Relaxed surfaces of Zr5Sn3S (P63/mcm)

Miller indices refer to the conventional cell with roughly a = 8.6 Å, c = 6.0 Å. A slab's termination, or an adsorbate's site, needn't be the most stable one. Unless it was free, the lattice is the bulk crystal's, which may come from another functional.

A (0001) slab (8 S, 24 Sn and 40 Zr atoms), relaxed in r2SCAN:
72
Lattice="8.5565 0 0 0 14.8203 0 0 0 26.9783" pbc="T T F"
S 4.208 7.408 7.472
Zr 4.313 2.473 7.738
Zr 8.527 9.886 7.734
Sn 1.672 2.981 8.822
Sn 1.772 11.895 8.826
Sn 5.254 14.758 8.8
Sn 6.027 4.484 8.895
Sn 0.738 7.356 8.903
Sn 5.919 10.401 8.887
Zr 3.269 5.606 9.094
Zr 6.263 7.478 9.079
Zr 3.144 9.142 9.079
Zr 2.327 0.044 9.259
Zr 7.43 1.95 9.274
Zr 7.498 12.823 9.269
S 0.045 14.818 10.304
Zr 8.553 4.918 10.365
Zr 4.289 12.373 10.364
Zr 4.284 2.451 10.53
Zr 8.552 9.904 10.541
S 4.241 7.415 10.596
Zr 6.412 0.007 11.91
Zr 1.102 1.874 11.924
Zr 1.085 12.937 11.926
Sn 6.864 2.989 12.027
Sn 2.54 4.464 11.964
Sn 7.689 7.38 11.953
Zr 5.362 9.264 12.049
Sn 2.596 10.393 11.963
Sn 6.812 11.864 12.028
Sn 3.451 14.787 12.028
Zr 5.334 5.542 12.054
Zr 2.101 7.433 12.058
S 0.009 0.002 13.378
Zr 4.262 2.471 13.456
Zr 0.017 4.939 13.522
Zr 0.014 9.882 13.451
Zr 4.264 12.348 13.527
S 4.269 7.408 13.6
Zr 7.501 1.868 14.925
Zr 7.473 12.967 14.929
Zr 2.177 14.798 14.921
Sn 5.145 0.03 15.026
Sn 1.738 2.946 15.015
Sn 5.971 4.421 14.952
Sn 0.827 7.443 14.95
Sn 6.022 10.367 14.95
Sn 1.682 11.838 15.015
Zr 3.177 5.537 15.054
Zr 6.423 7.403 15.069
Zr 3.193 9.293 15.052
Zr 8.551 4.959 16.448
Zr 4.283 12.326 16.438
S 0.037 14.815 16.382
Zr 4.281 2.492 16.614
Zr 8.546 9.857 16.615
S 4.233 7.412 16.674
Zr 5.405 5.46 17.705
Zr 1.951 7.366 17.719
Zr 5.337 9.407 17.709
Zr 1.01 1.804 17.885
Zr 1.134 13.088 17.899
Zr 6.572 14.752 17.899
Sn 3.541 0.054 18.075
Sn 6.808 2.926 18.083
Sn 6.916 11.829 18.091
Sn 2.606 4.429 18.156
Sn 7.581 7.472 18.179
Sn 2.506 10.336 18.152
Zr 8.522 4.937 19.241
Zr 4.308 12.344 19.244
S 0.071 0.002 19.507

A (0001) slab with H added as an adsorbate (1 H, 8 S, 24 Sn and 40 Zr atoms), relaxed in r2SCAN with the first 51 atoms held:
73
Lattice="8.5565 0 0 0 14.8203 0 0 0 26.9783" pbc="T T F"
S 4.208 7.408 6.222
Zr 4.313 2.473 6.488
Zr 8.527 9.886 6.484
Sn 5.254 14.758 7.55
Sn 1.672 2.981 7.572
Sn 6.027 4.484 7.645
Sn 5.919 10.401 7.637
Sn 1.772 11.895 7.576
Sn 0.738 7.356 7.653
Zr 3.269 5.606 7.844
Zr 6.263 7.478 7.829
Zr 3.144 9.142 7.829
Zr 2.327 0.044 8.009
Zr 7.43 1.95 8.024
Zr 7.498 12.823 8.019
Zr 8.553 4.918 9.115
Zr 4.289 12.373 9.114
S 0.045 14.818 9.054
Zr 4.284 2.451 9.28
S 4.241 7.415 9.346
Zr 8.552 9.904 9.291
Zr 6.412 0.007 10.66
Zr 1.102 1.874 10.674
Sn 2.54 4.464 10.714
Sn 7.689 7.38 10.703
Sn 2.596 10.393 10.713
Zr 1.085 12.937 10.676
Sn 6.864 2.989 10.777
Zr 5.334 5.542 10.804
Zr 2.101 7.433 10.808
Zr 5.362 9.264 10.799
Sn 6.812 11.864 10.778
Sn 3.451 14.787 10.778
S 0.009 0.002 12.128
Zr 4.262 2.471 12.206
Zr 0.014 9.882 12.201
Zr 0.017 4.939 12.272
S 4.269 7.408 12.35
Zr 4.264 12.348 12.277
Zr 7.501 1.868 13.675
Sn 5.971 4.421 13.702
Sn 0.827 7.443 13.7
Sn 6.022 10.367 13.7
Zr 7.473 12.967 13.679
Zr 2.177 14.798 13.671
Sn 5.145 0.03 13.776
Sn 1.738 2.946 13.765
Zr 3.177 5.537 13.804
Zr 6.423 7.403 13.819
Zr 3.193 9.293 13.802
Sn 1.682 11.838 13.765
S 0.04 0.027 15.138
Zr 8.551 4.968 15.199
Zr 4.289 12.318 15.197
Zr 8.522 9.836 15.345
Zr 4.277 2.484 15.377
S 4.245 7.463 15.438
Zr 5.392 5.472 16.449
Zr 1.943 7.376 16.468
Zr 5.288 9.486 16.599
Zr 1.018 1.832 16.652
Sn 6.964 11.89 16.702
Zr 1.125 13.132 16.654
Zr 6.574 14.778 16.658
Sn 6.806 2.947 16.831
Sn 2.439 10.367 16.82
Sn 3.554 0.033 16.861
Sn 2.61 4.446 16.909
Sn 7.565 7.479 16.931
Zr 8.521 4.95 17.993
Zr 4.368 12.208 17.999
S 0.074 0.037 18.268
H 5.102 10.365 18.391

A (0001) slab (8 S, 24 Sn and 40 Zr atoms), relaxed in HSE06+D4 with the first 51 atoms held:
72
Lattice="8.5565 0 0 0 14.8203 0 0 0 26.9783" pbc="T T F"
S 4.208 7.408 6.222
Zr 4.313 2.473 6.488
Zr 8.527 9.886 6.484
Sn 5.254 14.758 7.55
Sn 1.672 2.981 7.572
Sn 6.027 4.484 7.645
Sn 5.919 10.401 7.637
Sn 1.772 11.895 7.576
Sn 0.738 7.356 7.653
Zr 3.269 5.606 7.844
Zr 6.263 7.478 7.829
Zr 3.144 9.142 7.829
Zr 2.327 0.044 8.009
Zr 7.43 1.95 8.024
Zr 7.498 12.823 8.019
Zr 8.553 4.918 9.115
Zr 4.289 12.373 9.114
S 0.045 14.818 9.054
Zr 4.284 2.451 9.28
S 4.241 7.415 9.346
Zr 8.552 9.904 9.291
Zr 6.412 0.007 10.66
Zr 1.102 1.874 10.674
Sn 2.54 4.464 10.714
Sn 7.689 7.38 10.703
Sn 2.596 10.393 10.713
Zr 1.085 12.937 10.676
Sn 6.864 2.989 10.777
Zr 5.334 5.542 10.804
Zr 2.101 7.433 10.808
Zr 5.362 9.264 10.799
Sn 6.812 11.864 10.778
Sn 3.451 14.787 10.778
S 0.009 0.002 12.128
Zr 4.262 2.471 12.206
Zr 0.014 9.882 12.201
Zr 0.017 4.939 12.272
S 4.269 7.408 12.35
Zr 4.264 12.348 12.277
Zr 7.501 1.868 13.675
Sn 5.971 4.421 13.702
Sn 0.827 7.443 13.7
Sn 6.022 10.367 13.7
Zr 7.473 12.967 13.679
Zr 2.177 14.798 13.671
Sn 5.145 0.03 13.776
Sn 1.738 2.946 13.765
Zr 3.177 5.537 13.804
Zr 6.423 7.403 13.819
Zr 3.193 9.293 13.802
Sn 1.682 11.838 13.765
S 0.035 14.816 15.092
Zr 8.553 4.957 15.163
Zr 4.28 12.327 15.151
Zr 4.279 2.491 15.341
Zr 8.55 9.855 15.341
S 4.238 7.413 15.389
Zr 5.396 5.467 16.423
Zr 1.967 7.366 16.437
Zr 5.336 9.398 16.426
Zr 1 1.797 16.584
Zr 1.125 13.094 16.595
Zr 6.574 14.752 16.596
Sn 3.536 0.045 16.758
Sn 6.812 2.932 16.767
Sn 2.591 4.427 16.836
Sn 2.516 10.348 16.832
Sn 6.906 11.832 16.767
Sn 7.588 7.459 16.856
Zr 8.515 4.933 17.939
Zr 4.314 12.349 17.937
S 0.066 0.001 18.184

A (0001) slab with H added as an adsorbate (1 H, 8 S, 24 Sn and 40 Zr atoms), relaxed in HSE06+D4 with the first 51 atoms held:
73
Lattice="8.5565 0 0 0 14.8203 0 0 0 26.9783" pbc="T T F"
S 4.208 7.408 6.222
Zr 4.313 2.473 6.488
Zr 8.527 9.886 6.484
Sn 5.254 14.758 7.55
Sn 1.672 2.981 7.572
Sn 6.027 4.484 7.645
Sn 5.919 10.401 7.637
Sn 1.772 11.895 7.576
Sn 0.738 7.356 7.653
Zr 3.269 5.606 7.844
Zr 6.263 7.478 7.829
Zr 3.144 9.142 7.829
Zr 2.327 0.044 8.009
Zr 7.43 1.95 8.024
Zr 7.498 12.823 8.019
Zr 8.553 4.918 9.115
Zr 4.289 12.373 9.114
S 0.045 14.818 9.054
Zr 4.284 2.451 9.28
S 4.241 7.415 9.346
Zr 8.552 9.904 9.291
Zr 6.412 0.007 10.66
Zr 1.102 1.874 10.674
Sn 2.54 4.464 10.714
Sn 7.689 7.38 10.703
Sn 2.596 10.393 10.713
Zr 1.085 12.937 10.676
Sn 6.864 2.989 10.777
Zr 5.334 5.542 10.804
Zr 2.101 7.433 10.808
Zr 5.362 9.264 10.799
Sn 6.812 11.864 10.778
Sn 3.451 14.787 10.778
S 0.009 0.002 12.128
Zr 4.262 2.471 12.206
Zr 0.014 9.882 12.201
Zr 0.017 4.939 12.272
S 4.269 7.408 12.35
Zr 4.264 12.348 12.277
Zr 7.501 1.868 13.675
Sn 5.971 4.421 13.702
Sn 0.827 7.443 13.7
Sn 6.022 10.367 13.7
Zr 7.473 12.967 13.679
Zr 2.177 14.798 13.671
Sn 5.145 0.03 13.776
Sn 1.738 2.946 13.765
Zr 3.177 5.537 13.804
Zr 6.423 7.403 13.819
Zr 3.193 9.293 13.802
Sn 1.682 11.838 13.765
S 0.034 0.023 15.095
Zr 8.552 4.965 15.165
Zr 4.289 12.314 15.166
Zr 8.524 9.838 15.325
Zr 4.279 2.484 15.351
S 4.248 7.463 15.413
Zr 5.386 5.478 16.418
Zr 1.952 7.373 16.435
Zr 5.293 9.495 16.547
Zr 1.008 1.825 16.593
Zr 1.12 13.137 16.597
Zr 6.578 14.78 16.605
Sn 6.962 11.894 16.659
Sn 3.553 0.02 16.779
Sn 6.809 2.954 16.767
Sn 2.599 4.442 16.839
Sn 2.448 10.373 16.754
Sn 7.571 7.468 16.856
Zr 8.517 4.952 17.939
Zr 4.368 12.205 17.946
S 0.073 0.038 18.191
H 5.116 10.379 18.329
